Relaxed structures from a DFT study of an O vacancy near the interface of amorphous Al2O3 on amorphous InGa3Zn2O8

They can include metastable forms and reference structures, such as a clean host or a free molecule. Learned potentials proposed many of the starting structures, and made any amorphous part.

A periodic cell (Al104Ga60In20O315Zn40), relaxed in HSE06:
539
Lattice="11 11 0 -11 11 0 0 0 25.3497" pbc="T T T"
Ga -2.633 3.952 0.22
O -3.135 9.374 0.218
O 7.865 9.358 0.216
Ga -2.637 14.932 0.224
O 0.273 9.911 0.281
O 0.267 20.893 0.263
In 2.512 3.906 0.418
In 2.521 14.903 0.407
O -5.404 7.204 0.657
O 5.603 7.19 0.705
Zn -3.474 11.307 0.718
Zn 7.552 11.305 0.692
Zn -7.434 11.701 0.677
Zn 3.591 11.674 0.674
Ga -1.422 9.091 0.934
Ga 5.539 16.248 0.93
Ga -1.421 20.074 0.919
Ga 3.435 7.339 0.986
Ga -5.47 16.236 0.953
Ga 3.447 18.344 0.96
O -2.054 5.505 1.133
O 3.677 5.47 1.122
O -2.046 16.484 1.141
O 3.685 16.475 1.099
In -0.023 6.199 1.245
O 1.509 7.724 1.176
O -5.228 14.18 1.205
O 5.798 14.19 1.186
In -0.018 17.191 1.23
O 1.517 18.718 1.153
O -2.033 2.866 1.592
O -2.013 13.856 1.593
O 0.326 0.988 1.729
Zn -0.081 2.878 1.661
O -7.723 10.13 1.737
O 3.284 10.109 1.733
O 0.346 12 1.738
O -8.05 13.312 1.681
O 2.984 13.303 1.659
Zn -0.071 13.882 1.659
Zn -9.565 9.698 1.873
Zn 1.437 9.692 1.893
O 8.982 10.537 2.13
O -2.021 10.544 2.158
O -4.714 11.348 2.22
O 6.288 11.348 2.175
O 0.737 4.481 2.338
O -1.125 7.805 2.326
O 0.774 15.479 2.305
O -1.12 18.795 2.321
Ga -4.953 13.097 2.624
Ga 6.055 13.092 2.596
O -7.059 7.828 2.724
O -5.006 5.533 2.756
Zn -2.695 6.423 2.765
O 3.932 7.814 2.753
O -5.007 16.511 2.779
Zn -2.692 17.399 2.774
O -3.753 8.02 3.072
O 7.256 7.996 3.076
Ga -0.704 11.392 3.14
Ga 10.285 11.378 3.134
Zn -2.324 3.665 3.281
Ga -5.382 7.307 3.305
Ga 5.62 7.291 3.306
Zn -2.299 14.663 3.281
Ga -7.146 9.892 3.444
Ga 3.859 9.868 3.444
Ga 2.846 13.016 3.442
In -3.695 10.014 3.516
In 7.299 10.002 3.457
Ga -8.176 13.032 3.468
O 0.382 9.85 3.591
O 0.379 20.84 3.584
O 4.669 13.542 3.84
O 0.962 17.73 3.841
O 0.949 6.744 3.865
O 7.281 13.424 3.937
O -6.348 13.55 3.858
O -3.706 13.451 3.93
Zn -6.217 15.588 3.919
Zn 4.802 15.577 3.889
Ga -0.298 8.092 3.97
Ga 1.279 15.821 4.046
Ga -0.275 19.078 3.952
Ga 1.257 4.835 4.074
O -8.128 11.364 4.137
O 2.885 11.354 4.122
O -0.991 1.836 4.273
O -2.315 5.239 4.291
Zn 2.798 7.139 4.308
O -0.991 12.856 4.274
O -2.301 16.229 4.312
Zn 2.816 18.132 4.25
O -5.584 9.744 4.388
O 5.437 9.74 4.361
O 1.776 13.961 4.544
O 1.753 2.968 4.579
O 3.12 16.211 4.63
O 3.102 5.216 4.66
O 8.649 10.656 4.935
O -8.055 8.909 4.986
O 2.983 8.918 5.011
O -2.353 10.684 4.995
O -5.87 7.211 5.12
O 5.166 7.202 5.134
Zn -9.398 10.337 5.112
Zn 1.622 10.334 5.111
Ga -2.693 12.524 5.21
Ga 8.322 12.5 5.207
Ga 5.516 13.444 5.539
O -0.992 8.041 5.625
Ga -5.54 13.454 5.569
O -5.087 15.248 5.623
O 5.925 15.256 5.596
O -0.922 19.021 5.64
O 0.519 4.722 5.811
O 0.54 15.716 5.78
Zn -0.305 2.939 5.865
Ga -6.416 8.831 5.947
Ga 4.649 8.834 5.944
Zn -0.303 13.939 5.865
O -4.377 12.14 6.07
O 6.667 12.141 6.118
In -3.179 4.985 6.202
In -3.177 15.949 6.226
Zn 4.835 5.863 6.423
Zn 4.826 16.856 6.393
O -2.241 2.844 6.486
In 2.43 3.893 6.519
O -2.24 13.827 6.519
In 2.471 14.86 6.467
Zn -0.252 6.382 6.602
Zn -0.221 17.33 6.596
In 9.139 9.561 6.7
O 0.625 10.263 6.704
O -6.982 13.435 6.728
O 4.079 13.44 6.709
O 0.621 21.292 6.72
In -1.811 9.64 6.798
O -6.489 10.425 6.969
O 4.586 10.418 6.964
O 7.13 9.151 7.225
O -3.864 9.213 7.264
Ga -4.722 10.813 7.332
O 1.426 7.034 7.403
Ga 6.347 10.798 7.391
O 0.999 13.534 7.406
O 0.948 2.498 7.451
O -1.776 5.657 7.465
O -1.778 16.699 7.466
O 1.337 18.058 7.529
O -4.67 6.014 7.626
O 3.664 5.066 7.733
O -6.762 8.034 7.742
O 4.282 8.021 7.748
O 3.645 16.076 7.704
O -4.65 16.983 7.652
Ga 0.932 8.713 7.776
Zn -9.501 11.639 7.756
Zn 1.46 11.626 7.757
Ga 0.881 19.757 7.814
O 8.852 11.248 8.078
O -1.983 11.245 8.28
O -0.823 8.61 8.355
Ga -6.571 12.913 8.434
Ga 4.454 12.907 8.419
In -2.921 13.152 8.537
In 8.042 13.214 8.463
O -0.868 19.871 8.499
Ga 3.899 9.762 8.63
Zn 2.936 6.699 8.671
Ga -7.134 9.762 8.653
O -4.895 12.146 8.652
O 6.137 12.158 8.697
Zn 2.913 17.683 8.7
In -4.804 7.83 8.755
In 6.219 7.799 8.769
O 3.182 11.694 8.832
O 2.106 9.424 8.949
O -7.865 11.724 8.875
Ga 5.45 15.829 8.914
O -8.931 9.463 8.974
Ga -5.507 15.8 8.95
O -3.883 3.984 9.051
O -3.833 14.962 9.065
Ga 0.361 2.741 9.228
Zn -2.223 5.132 9.246
Ga 0.421 13.773 9.183
Zn -2.171 16.119 9.243
O -1.367 3.197 9.528
O 0.422 11.9 9.524
O -5.547 9.676 9.644
O 5.518 9.683 9.603
O -1.294 14.225 9.561
O 4.487 14.288 9.627
O 0.259 0.863 9.687
O -6.496 14.275 9.656
O 1.625 3.941 9.833
Ga 9.6 10.919 9.778
O -6.159 6.301 9.909
O 4.905 6.274 9.949
O -3.211 7.232 9.934
Ga -1.503 7.885 9.861
O 1.617 14.971 9.904
Ga -1.454 18.888 9.937
O -3.168 18.263 9.958
Ga -1.28 11.157 10.143
Zn 1.993 11.048 10.328
O -0.828 17.233 10.347
O -0.896 6.23 10.355
Zn -9.066 11.05 10.368
Zn -4.733 11.256 10.542
Zn 6.288 11.233 10.566
O 8.222 11.98 10.571
O -2.9 12.123 10.581
O 2.242 6.895 10.672
Ga 3.094 3.327 10.83
Ga 3.112 14.341 10.833
O 2.246 17.872 10.761
O -1.235 9.426 10.921
O -1.211 20.462 11.005
In 0.781 5.418 11.143
In 0.763 16.376 11.285
O -8.05 9.823 11.399
O 3.02 9.825 11.357
O -8.563 12.752 11.546
O 2.494 12.77 11.569
In -1.867 2.571 11.659
Zn -3.23 6.305 11.738
Ga 4.346 6.389 11.721
In -1.857 13.669 11.678
Zn -3.242 17.343 11.745
Ga 4.307 17.431 11.69
Ga 2.204 8.325 11.907
O -0.036 3.529 11.963
O 3.544 4.656 12.038
O -0.616 11.876 11.954
O 3.562 15.675 12.039
Ga 2.182 19.311 11.973
O -5.697 12.038 12.062
O 5.336 12.016 12.085
O -2.797 4.45 12.156
O -0.004 14.528 12.195
O -2.777 15.526 12.175
O -5.009 6.909 12.376
O 6 6.96 12.385
Zn -7.302 11.145 12.581
Zn 3.641 11.213 12.554
Ga 0.963 12.486 12.676
O -0.681 1.077 12.846
Ga 1.098 1.532 12.849
Ga -1.189 9.102 12.756
O -2.572 7.865 12.927
O 0.602 8.306 12.944
Ga -1.181 20.089 12.857
O -7.505 7.517 13.041
O 3.451 7.47 13.013
O -2.547 18.846 12.982
O 0.591 19.301 13.018
O 0.665 5.611 13.254
Ga 6.233 12.813 13.43
Ga -4.795 12.868 13.389
O 0.691 16.616 13.375
Ga -4.331 8.244 13.5
Ga 6.689 8.25 13.543
O 1.896 11.034 13.487
O -9.006 11.076 13.579
O -2.953 13.144 13.572
O 8.069 13.087 13.628
Al 0.056 4.038 13.666
O 6.054 14.625 13.733
O -5.013 14.677 13.685
Zn 4.263 15.231 13.722
Al -3.149 4.089 13.847
Zn 4.113 4.15 13.776
O -4.547 10.026 13.785
O 6.566 10.043 13.816
Al -3.195 15.098 13.831
Al 0.166 15.03 13.967
O 1.28 2.853 14.084
Al 0.713 7.035 14.215
O 1.059 13.501 14.184
O -1.334 10.081 14.304
Al 0.709 18.061 14.321
O 9.697 10.01 14.444
O -1.438 4.042 14.599
Ga 9.464 11.938 14.594
O -1.477 15.043 14.7
O -3.492 5.612 14.805
Al 3.706 7.497 14.839
O -3.525 16.6 14.816
Al -7.227 7.554 14.857
Ga -1.602 12.011 14.922
O 4.181 5.709 15.029
O 4.231 16.731 15.036
O -5.202 7.632 15.117
O 5.76 7.609 15.103
O 3.321 9.299 15.106
Al 1.961 10.483 15.128
O -5.508 12.374 15.102
O 5.574 12.352 15.15
O -0.689 7.289 15.214
O -7.59 9.335 15.159
Al -8.964 10.482 15.211
O 2.057 6.783 15.276
Al -4.619 10.823 15.321
O 2.118 17.868 15.305
Al 6.507 10.825 15.36
O 3.411 14.414 15.429
O -0.677 18.265 15.366
O 3.281 3.433 15.512
Al -5.15 16.79 15.631
Al -5.092 5.836 15.661
Al -2.217 6.505 15.738
Al -1.056 9.013 15.722
Al -2.25 17.489 15.743
Al 1.809 13.592 15.786
O 1.003 15.293 15.761
Al 2.607 16.201 15.829
O -0.446 1.91 15.902
Al 1.458 2.522 15.861
Al 2.541 5.128 15.895
O 8.101 11.355 15.941
O -3.059 11.28 16.022
Al -1.056 19.993 15.951
O 0.855 4.28 16.14
O -2.668 8.246 16.111
O 0.61 9.696 16.05
O 2.337 11.939 16.056
O -8.694 11.98 16.081
O -2.74 19.2 16.118
O 0.674 20.659 16.056
Al -6.23 13.682 16.178
Al 4.905 13.704 16.169
Al -1.102 3.592 16.399
Al -1.395 14.564 16.439
O 5.731 9.797 16.533
O -5.213 15.127 16.489
O 5.864 15.168 16.516
O -5.263 9.795 16.569
Al 4.057 9.366 16.73
Al 6.571 8.2 16.754
Al -4.333 8.263 16.776
Al -6.912 9.35 16.826
O -2.843 2.886 16.943
O -1.94 5.201 16.931
O -6.915 7.629 17.028
O 4.087 7.652 17.001
O -2.977 13.843 17.038
O -2.063 16.178 16.982
O -4.222 6.417 17.185
O -4.329 17.358 17.212
Al -3.594 4.438 17.369
Al -3.75 15.44 17.427
Al 8.053 12.229 17.484
O 2.699 5.313 17.633
Al -3.054 12.156 17.561
O 2.649 16.301 17.587
O -8.111 10.2 17.657
O 2.908 10.184 17.66
O -6.626 12.928 17.685
O 4.383 12.965 17.652
O 1.631 13.592 17.72
O 1.608 2.54 17.834
Al 1.136 9.617 17.8
Al 1.152 20.62 17.794
Al -8.268 12.03 17.944
Al 2.761 12.004 17.924
O -0.623 14.425 18.089
Al 2.907 17.973 18.144
O -0.755 20.111 18.125
O -0.628 3.478 18.236
Al 2.941 6.984 18.161
O 1.485 7.951 18.222
O 1.445 18.943 18.233
Al 1.25 4.357 18.259
O -0.662 9.137 18.291
O 6.613 11.63 18.321
Al 1.282 15.351 18.315
O -4.437 11.579 18.441
O 6.896 8.535 18.475
O -4.058 8.55 18.516
O -1.548 11.835 18.457
O 9.433 11.839 18.509
O 0.155 16.702 18.542
Al -0.004 1.824 18.58
O 0.206 5.752 18.609
O -10.069 11.203 18.617
O 0.991 11.255 18.587
Al 0.014 12.812 18.563
Al -1.435 5.075 18.982
Al -3.653 6.845 18.958
Al -0.158 7.459 18.995
Al -1.505 16.075 18.963
Al -3.702 17.85 18.961
Al -0.192 18.424 18.952
O -3.404 4.797 19.09
O -1.915 6.869 19.118
O -3.446 15.778 19.129
O -1.951 17.864 19.098
Al 5.223 12.567 19.204
Al -5.819 12.524 19.254
Al 6.451 10.073 19.388
Al -1.438 10.292 19.392
Al 9.542 10.268 19.352
Al -4.562 10.004 19.54
O -6.272 9.359 19.587
O 4.796 9.368 19.651
O -7.559 11.925 19.692
O 3.484 11.947 19.662
O 3.546 6.818 19.792
O 3.53 17.793 19.761
O 1.952 4.265 20.052
O -4.965 6.447 20.095
O 6.028 6.442 20.125
O 6.049 13.92 20.125
O 1.955 15.27 20.051
O 8.04 10.082 20.215
O 0.571 12.94 20.246
O -4.975 13.89 20.159
O 0.54 1.898 20.291
O -2.926 10.197 20.263
Al -9.949 11.152 20.497
Al 1.086 11.182 20.494
Al 6.23 15.706 20.52
Al -6.04 7.84 20.576
Al 4.978 7.847 20.644
O -8.847 9.73 20.599
O 2.179 9.764 20.599
O 5.8 11.477 20.614
Al -4.806 15.691 20.56
O -1.128 4.708 20.7
O 0.28 7.505 20.711
Al -7.168 10.454 20.693
Al 3.859 10.479 20.679
O -5.271 11.443 20.698
O -1.138 15.675 20.663
O 0.264 18.458 20.663
Al 3.012 5.498 20.81
O -0.469 10.404 20.82
Al 3.026 16.502 20.821
O -0.495 21.321 20.792
Al 1.391 3.059 21.232
Al 1.409 14.057 21.251
O 4.434 4.592 21.397
O -4.649 8.726 21.396
O 4.447 15.6 21.375
Al 1.812 8.163 21.548
Al -4.359 12.798 21.506
Al 6.657 12.824 21.476
Al 0.129 16.808 21.541
Al 1.796 19.145 21.527
Al 0.144 5.828 21.554
O 6.327 8.609 21.598
O 1.901 6.262 21.939
O -7.316 8.217 21.853
O 3.671 8.235 21.891
Al -3.281 9.627 21.9
Al 7.691 9.579 21.881
O 1.89 17.256 21.928
O -3.731 4.885 22.025
O -2.681 13.358 21.977
O 8.331 13.352 21.969
O -3.749 15.876 22.047
Al -2.052 4.213 22.147
Al -2.067 15.215 22.142
O -9.925 11.383 22.293
O 1.112 11.453 22.282
O -8.249 13.447 22.255
O 2.781 13.473 22.252
O 0.518 4.006 22.401
O 0.508 15.008 22.389
O -7.043 10.919 22.507
O 4.006 10.953 22.476
Al -0.276 10.22 22.613
Al -0.305 21.17 22.602
O -1.811 9.083 22.724
Al -6.803 14.38 22.669
Al 4.229 14.404 22.66
O -1.831 20.049 22.716
O -1.121 6.047 22.785
O 7.189 11.107 22.835
O 5.711 13.465 22.839
O -1.157 17.022 22.752
O -3.81 11.132 22.858
O -5.314 13.442 22.863
O 0.905 8.863 23.047
O 0.882 19.808 23.027
Al -8.462 11.829 23.051
Al 2.584 11.848 23.052
Al -4.342 5.784 23.429
O -5.904 6.424 23.356
O 5.071 6.406 23.418
Al -1.66 7.495 23.543
Al -6.712 7.93 23.457
Al 4.285 7.926 23.485
Al -5.556 10.841 23.506
Al 5.464 10.812 23.512
Al -2.47 12.4 23.479
Al 8.517 12.366 23.457
Al -4.364 16.773 23.452
Al -1.684 18.467 23.542
O -1.686 3.777 23.935
O -0.969 11.505 23.88
O 10.007 11.473 23.876
O -1.68 14.751 23.934
O -3.346 7.144 23.992
O -3.352 18.111 24.034
Al 0.081 3.983 24.067
O -5.504 9.153 24.058
O 5.461 9.155 24.138
Al 0.085 14.972 24.064
O -6.909 14.48 24.427
O 4.114 14.497 24.416
O -8.032 8.046 24.613
O 2.959 8.036 24.638
O -8.868 11.568 24.704
O 2.155 11.561 24.697
O -4.302 4.615 24.821
Al 1.126 8.409 24.785
Al -5.251 13.589 24.782
Al 5.763 13.588 24.764
O -4.312 15.592 24.838
Al 1.123 19.39 24.769
O -5.836 11.856 24.917
O 5.162 11.867 24.888
O -3.429 12.918 24.88
O 7.575 12.907 24.858
O 0.961 5.159 25.018
O -0.659 7.724 24.989
Al -4.343 8.215 25.032
O 0.966 16.162 24.993
O -0.664 18.698 24.977
O 0.538 2.602 25.066
Al 6.647 8.196 25.057
O 0.574 13.605 25.064
Al 0.421 0.759 25.219
Al 0.448 11.763 25.23
